Relaxed point defects in SrTaO3 (Pm-3m)

Each is one defect in a periodic cell, named by the atoms that it adds and removes. Nearby atoms may have rearranged, and its site needn't be the most stable one. Unless it was free, the lattice is the bulk crystal's, which may come from another functional.

One interstitial S atom (O48SSr16Ta16), relaxed in r2SCAN with the lattice free:
81
Lattice="-0.0185 -8.0448 -8.0574 8.1581 -8.0262 0 16.3162 -16.0525 16.1147" pbc="T T T"
O 7.939 -13.995 -6.054
O 5.924 -12.047 -6.054
O 1.725 -8.037 -6.054
Sr 8.025 -12.037 -4.081
O 6.022 -10.034 -4.045
O 1.784 -6.011 -4.037
Sr 3.975 -8.218 -3.866
Ta 10.108 -14.088 -2.05
O 6.062 -12.072 -2.125
O 12.157 -18.128 -1.994
O 10.144 -16.088 -2.025
O 8.073 -14.11 -2.029
Ta 6.046 -10.074 -2.024
O 8.083 -10.038 -2.043
O 6.021 -8.053 -2.038
O 1.951 -4.037 -2.037
Sr 8.19 -12.039 -0.195
O 14.392 -21.918 -0.012
O 10.177 -14.053 -0.023
O 6.072 -10.17 -0.007
O 5.983 -6.068 -0.017
Sr 4.022 -4.042 0.013
O 1.97 -2.015 -0.019
Sr 12.201 -16.134 0.088
Sr 8.019 -8.069 0.052
O 16.359 -22.33 2.003
Ta 14.438 -21.779 2.003
O 13.208 -20.078 2.003
Ta 14.25 -18.318 2.003
O 12.151 -17.85 2.003
O 10.128 -16.076 2.003
Ta 10.155 -14.052 2.003
O 12.149 -14.095 2.003
O 7.289 -12.01 2.003
O 10.211 -12.031 2.003
Ta 10.1 -9.99 2.003
O 8.065 -9.761 2.003
O 6.01 -8.098 2.003
Ta 5.991 -6.053 2.003
Sr 12.201 -16.134 3.919
O 14.392 -21.918 4.019
O 14.23 -18.197 4.014
O 10.177 -14.053 4.03
Sr 12.18 -12.069 3.994
O 10.128 -10.041 4.026
Sr 8.019 -8.069 3.955
O 5.983 -6.068 4.024
Sr 16.348 -20.065 4.202
O 20.316 -26.154 6.001
O 18.302 -24.114 6.032
O 16.231 -22.136 6.036
Ta 14.204 -18.101 6.031
O 16.241 -18.065 6.05
O 14.179 -16.079 6.045
O 10.109 -12.063 6.044
Ta 18.266 -22.114 6.057
O 14.22 -20.099 6.132
O 12.169 -14.055 6.142
Ta 14.219 -14.059 6.053
Ta 10.122 -10.046 6.054
Sr 20.291 -24.271 7.873
O 18.1 -22.064 8.044
Sr 12.061 -12.102 7.992
Sr 16.183 -20.063 8.088
O 14.18 -18.06 8.051
Sr 16.229 -16.025 8.116
O 10.124 -10.047 8.057
O 20.307 -25.995 10.061
Ta 22.354 -26.036 10.061
S 20.378 -22.546 10.061
Ta 18.088 -22.08 10.061
O 18.268 -20.067 10.061
O 16.245 -18.173 10.061
Ta 18.305 -18.071 10.061
O 14.502 -16.049 10.061
Sr 16.229 -16.025 12.006
Sr 20.219 -20.128 12.13
O 18.282 -18.074 12.065
O 20.327 -22.081 13.979
Ta 22.377 -22.085 14.069
Ta 18.28 -18.072 14.068
